Relaxed crystal structures

MoSb11As12Te36 (Pm), relaxed in r2SCAN+rVV10:
{"group": "Pm", "cell": {"a": 14.68, "b": 12.438, "c": 10.315, "beta": 96.73}, "sites": [["Mo", "1a", 0.2008, 0, 0.1547], ["Sb", "1a", 0.802, 0, 0.8585], ["As", "1a", 0.38, 0, 0.5568], ["As", "1a", 0.6216, 0, 0.4435], ["Te", "1a", 0.0433, 0, 0.2883], ["Te", "1a", 0.97, 0, 0.6958], ["Te", "1a", 0.2198, 0, 0.6527], ["Te", "1a", 0.7813, 0, 0.3459], ["Te", "1a", 0.3705, 0, 0.052], ["Te", "1a", 0.619, 0, 0.9521], ["Sb", "2c", 0.1958, 0.3334, 0.1429], ["Sb", "2c", 0.8018, 0.3331, 0.8587], ["As", "2c", 0.3816, 0.3357, 0.5582], ["As", "2c", 0.6198, 0.3325, 0.4439], ["Te", "2c", 0.0307, 0.3339, 0.3034], ["Te", "2c", 0.9694, 0.3325, 0.7002], ["Te", "2c", 0.2194, 0.3324, 0.6489], ["Te", "2c", 0.7798, 0.3335, 0.3473], ["Te", "2c", 0.3802, 0.3336, 0.047], ["Te", "2c", 0.6178, 0.3331, 0.9529], ["Sb", "1b", 0.6968, 0.5, 0.1407], ["Sb", "1b", 0.2987, 0.5, 0.8624], ["As", "1b", 0.8824, 0.5, 0.5573], ["As", "1b", 0.1224, 0.5, 0.4491], ["Te", "1b", 0.5311, 0.5, 0.3013], ["Te", "1b", 0.4688, 0.5, 0.7002], ["Te", "1b", 0.7212, 0.5, 0.6505], ["Te", "1b", 0.281, 0.5, 0.3495], ["Te", "1b", 0.8809, 0.5, 0.0457], ["Te", "1b", 0.116, 0.5, 0.9529], ["Sb", "2c", 0.6984, 0.1668, 0.141], ["Sb", "2c", 0.3006, 0.1653, 0.8615], ["As", "2c", 0.881, 0.167, 0.5551], ["As", "2c", 0.117, 0.1685, 0.4467], ["Te", "2c", 0.5319, 0.1658, 0.2999], ["Te", "2c", 0.4689, 0.1666, 0.6979], ["Te", "2c", 0.7202, 0.1666, 0.6501], ["Te", "2c", 0.2717, 0.158, 0.3377], ["Te", "2c", 0.8825, 0.1665, 0.0451], ["Te", "2c", 0.125, 0.1541, 0.973]]}

MoSb12As11Te35I (Pm), relaxed in r2SCAN+rVV10:
{"group": "Pm", "cell": {"a": 14.838, "b": 12.369, "c": 10.36, "beta": 96.45}, "sites": [["Mo", "1a", 0.3743, 0, 0.5227], ["I", "1a", 0.217, 0, 0.6578], ["Sb", "1a", 0.1998, 0, 0.1411], ["Sb", "1a", 0.8034, 0, 0.8615], ["As", "1a", 0.5355, 0, 0.4491], ["Te", "1a", 0.0337, 0, 0.293], ["Te", "1a", 0.9645, 0, 0.6924], ["Te", "1a", 0.777, 0, 0.3544], ["Te", "1a", 0.3856, 0, 0.0458], ["Te", "1a", 0.6233, 0, 0.96], ["Sb", "2c", 0.1983, 0.3362, 0.1365], ["Sb", "2c", 0.7989, 0.3289, 0.8568], ["As", "2c", 0.3785, 0.3352, 0.5552], ["As", "2c", 0.6203, 0.3313, 0.4453], ["Te", "2c", 0.0364, 0.3315, 0.2994], ["Te", "2c", 0.9673, 0.3327, 0.6977], ["Te", "2c", 0.2188, 0.332, 0.6512], ["Te", "2c", 0.7785, 0.3341, 0.3496], ["Te", "2c", 0.3839, 0.3379, 0.0417], ["Te", "2c", 0.6211, 0.3297, 0.9561], ["Sb", "1b", 0.6967, 0.5, 0.1351], ["Sb", "1b", 0.3016, 0.5, 0.8506], ["As", "1b", 0.8822, 0.5, 0.5609], ["As", "1b", 0.1269, 0.5, 0.4488], ["Te", "1b", 0.5327, 0.5, 0.3091], ["Te", "1b", 0.4654, 0.5, 0.7028], ["Te", "1b", 0.7213, 0.5, 0.6528], ["Te", "1b", 0.2817, 0.5, 0.3466], ["Te", "1b", 0.8778, 0.5, 0.0485], ["Te", "1b", 0.1165, 0.5, 0.9593], ["Sb", "2c", 0.7057, 0.1593, 0.156], ["Sb", "2c", 0.3102, 0.1711, 0.8658], ["As", "2c", 0.8756, 0.1643, 0.5522], ["As", "2c", 0.1178, 0.1668, 0.4378], ["Te", "2c", 0.5257, 0.1725, 0.2895], ["Te", "2c", 0.4609, 0.1627, 0.684], ["Te", "2c", 0.7202, 0.1638, 0.6555], ["Te", "2c", 0.2854, 0.1617, 0.3565], ["Te", "2c", 0.8833, 0.1678, 0.0448], ["Te", "2c", 0.1219, 0.1663, 0.9578]]}

SnTcSb10As12Te36 (Pm), relaxed in r2SCAN+rVV10:
{"group": "Pm", "cell": {"a": 14.645, "b": 12.433, "c": 10.28, "beta": 96.8}, "sites": [["Tc", "1a", 0.2005, 0, 0.1528], ["Sn", "1a", 0.8058, 0, 0.8582], ["As", "1a", 0.3808, 0, 0.5565], ["As", "1a", 0.6235, 0, 0.4466], ["Te", "1a", 0.0455, 0, 0.2839], ["Te", "1a", 0.9721, 0, 0.691], ["Te", "1a", 0.2192, 0, 0.6499], ["Te", "1a", 0.7825, 0, 0.3445], ["Te", "1a", 0.3657, 0, 0.0577], ["Te", "1a", 0.6168, 0, 0.9525], ["Sb", "2c", 0.1962, 0.334, 0.1434], ["Sb", "2c", 0.8037, 0.3325, 0.8609], ["As", "2c", 0.3831, 0.3351, 0.5585], ["As", "2c", 0.6217, 0.3301, 0.4496], ["Te", "2c", 0.0295, 0.3346, 0.3009], ["Te", "2c", 0.9705, 0.3318, 0.699], ["Te", "2c", 0.2206, 0.3312, 0.6491], ["Te", "2c", 0.7796, 0.3338, 0.3473], ["Te", "2c", 0.3814, 0.3333, 0.0462], ["Te", "2c", 0.6178, 0.3327, 0.9501], ["Sb", "1b", 0.6938, 0.5, 0.1435], ["Sb", "1b", 0.2994, 0.5, 0.8623], ["As", "1b", 0.8821, 0.5, 0.5552], ["As", "1b", 0.1186, 0.5, 0.4457], ["Te", "1b", 0.5311, 0.5, 0.3042], ["Te", "1b", 0.4701, 0.5, 0.7009], ["Te", "1b", 0.7223, 0.5, 0.6518], ["Te", "1b", 0.2799, 0.5, 0.35], ["Te", "1b", 0.8804, 0.5, 0.0471], ["Te", "1b", 0.1156, 0.5, 0.9525], ["Sb", "2c", 0.6971, 0.1653, 0.1388], ["Sb", "2c", 0.3006, 0.1659, 0.861], ["As", "2c", 0.8813, 0.167, 0.5526], ["As", "2c", 0.1152, 0.1679, 0.4467], ["Te", "2c", 0.5317, 0.1654, 0.3041], ["Te", "2c", 0.4686, 0.1656, 0.702], ["Te", "2c", 0.7202, 0.1667, 0.6486], ["Te", "2c", 0.269, 0.1548, 0.3335], ["Te", "2c", 0.8831, 0.1686, 0.0505], ["Te", "2c", 0.1254, 0.15, 0.979]]}

WSb11As12Te36 (Pm), relaxed in r2SCAN+rVV10:
{"group": "Pm", "cell": {"a": 14.675, "b": 12.448, "c": 10.304, "beta": 96.71}, "sites": [["W", "1a", 0.2002, 0, 0.1549], ["Sb", "1a", 0.8021, 0, 0.8585], ["As", "1a", 0.3801, 0, 0.5558], ["As", "1a", 0.6214, 0, 0.4435], ["Te", "1a", 0.0443, 0, 0.2865], ["Te", "1a", 0.9703, 0, 0.6959], ["Te", "1a", 0.2198, 0, 0.6519], ["Te", "1a", 0.7812, 0, 0.3456], ["Te", "1a", 0.3678, 0, 0.0533], ["Te", "1a", 0.6188, 0, 0.9524], ["Sb", "2c", 0.1956, 0.3343, 0.1427], ["Sb", "2c", 0.8019, 0.333, 0.8586], ["As", "2c", 0.3825, 0.336, 0.5583], ["As", "2c", 0.6193, 0.3325, 0.444], ["Te", "2c", 0.0301, 0.3345, 0.3036], ["Te", "2c", 0.9697, 0.3325, 0.7], ["Te", "2c", 0.2197, 0.3323, 0.6484], ["Te", "2c", 0.7795, 0.3336, 0.3474], ["Te", "2c", 0.38, 0.3337, 0.0466], ["Te", "2c", 0.6178, 0.3331, 0.9528], ["Sb", "1b", 0.6966, 0.5, 0.1408], ["Sb", "1b", 0.2988, 0.5, 0.862], ["As", "1b", 0.8825, 0.5, 0.5571], ["As", "1b", 0.1222, 0.5, 0.4495], ["Te", "1b", 0.5307, 0.5, 0.3015], ["Te", "1b", 0.4691, 0.5, 0.7002], ["Te", "1b", 0.7213, 0.5, 0.6505], ["Te", "1b", 0.2809, 0.5, 0.3494], ["Te", "1b", 0.8808, 0.5, 0.0457], ["Te", "1b", 0.1156, 0.5, 0.9516], ["Sb", "2c", 0.6983, 0.1667, 0.1412], ["Sb", "2c", 0.3008, 0.1657, 0.8599], ["As", "2c", 0.8815, 0.1671, 0.5552], ["As", "2c", 0.1152, 0.1695, 0.4473], ["Te", "2c", 0.5316, 0.1658, 0.3], ["Te", "2c", 0.4689, 0.1665, 0.6972], ["Te", "2c", 0.7205, 0.1666, 0.6501], ["Te", "2c", 0.2695, 0.1566, 0.3354], ["Te", "2c", 0.8825, 0.1666, 0.0451], ["Te", "2c", 0.1259, 0.1527, 0.9751]]}

AlMoSb11As11Te36 (P1), relaxed in r2SCAN+rVV10:
{"group": "P1", "cell": {"a": 14.739, "b": 12.404, "c": 10.341, "alpha": 89.96, "beta": 96.89, "gamma": 89.95}, "sites": [["Mo", "1a", 0.2027, 0.001, 0.1578], ["Al", "1a", 0.1467, 0.1613, 0.4455], ["Sb", "1a", 0.8021, 0.0003, 0.8598], ["As", "1a", 0.3778, 0.0018, 0.5524], ["As", "1a", 0.6258, 0.0006, 0.4429], ["Te", "1a", 0.0478, 0.0053, 0.3005], ["Te", "1a", 0.9693, -0.0003, 0.6974], ["Te", "1a", 0.2125, 0.0071, 0.64], ["Te", "1a", 0.7844, -0.0011, 0.3446], ["Te", "1a", 0.3696, -0.0025, 0.0488], ["Te", "1a", 0.6196, 0.0015, 0.9526], ["Sb", "1a", 0.1976, 0.3308, 0.148], ["Sb", "1a", 0.1904, 0.6651, 0.1439], ["Sb", "1a", 0.8022, 0.3325, 0.8597], ["Sb", "1a", 0.8018, 0.6667, 0.8598], ["As", "1a", 0.3813, 0.3347, 0.5568], ["As", "1a", 0.3797, 0.6649, 0.5601], ["As", "1a", 0.6244, 0.3326, 0.4433], ["As", "1a", 0.6214, 0.6676, 0.4448], ["Te", "1a", 0.0386, 0.32, 0.3227], ["Te", "1a", 0.0306, 0.6634, 0.301], ["Te", "1a", 0.9688, 0.3327, 0.7019], ["Te", "1a", 0.9694, 0.6675, 0.7012], ["Te", "1a", 0.216, 0.3262, 0.642], ["Te", "1a", 0.2177, 0.6673, 0.6478], ["Te", "1a", 0.7829, 0.3348, 0.3456], ["Te", "1a", 0.7797, 0.6665, 0.3461], ["Te", "1a", 0.3791, 0.3352, 0.0423], ["Te", "1a", 0.3772, 0.6667, 0.0415], ["Te", "1a", 0.6185, 0.3321, 0.9532], ["Te", "1a", 0.6182, 0.6673, 0.9508], ["Sb", "1a", 0.6963, 0.4999, 0.1401], ["Sb", "1a", 0.2947, 0.5009, 0.8618], ["As", "1a", 0.882, 0.5006, 0.5584], ["As", "1a", 0.1237, 0.4949, 0.4504], ["Te", "1a", 0.5325, 0.5, 0.3021], ["Te", "1a", 0.4657, 0.4983, 0.7022], ["Te", "1a", 0.7211, 0.5002, 0.6498], ["Te", "1a", 0.2812, 0.4997, 0.3489], ["Te", "1a", 0.88, 0.4989, 0.0469], ["Te", "1a", 0.1139, 0.4986, 0.9548], ["Sb", "1a", 0.7016, 0.167, 0.1414], ["Sb", "1a", 0.6977, 0.8335, 0.1407], ["Sb", "1a", 0.3, 0.1653, 0.8626], ["Sb", "1a", 0.2971, 0.8322, 0.864], ["As", "1a", 0.8812, 0.1672, 0.5555], ["As", "1a", 0.8805, 0.8328, 0.5561], ["As", "1a", 0.1169, 0.8302, 0.4452], ["Te", "1a", 0.5392, 0.1665, 0.296], ["Te", "1a", 0.533, 0.8351, 0.3011], ["Te", "1a", 0.468, 0.1655, 0.6944], ["Te", "1a", 0.4646, 0.8349, 0.6992], ["Te", "1a", 0.721, 0.1667, 0.6488], ["Te", "1a", 0.7201, 0.8332, 0.6497], ["Te", "1a", 0.2921, 0.159, 0.3259], ["Te", "1a", 0.2715, 0.8403, 0.3379], ["Te", "1a", 0.8855, 0.1663, 0.0418], ["Te", "1a", 0.881, 0.8333, 0.0463], ["Te", "1a", 0.1266, 0.1538, 0.9738], ["Te", "1a", 0.1227, 0.8472, 0.9777]]}
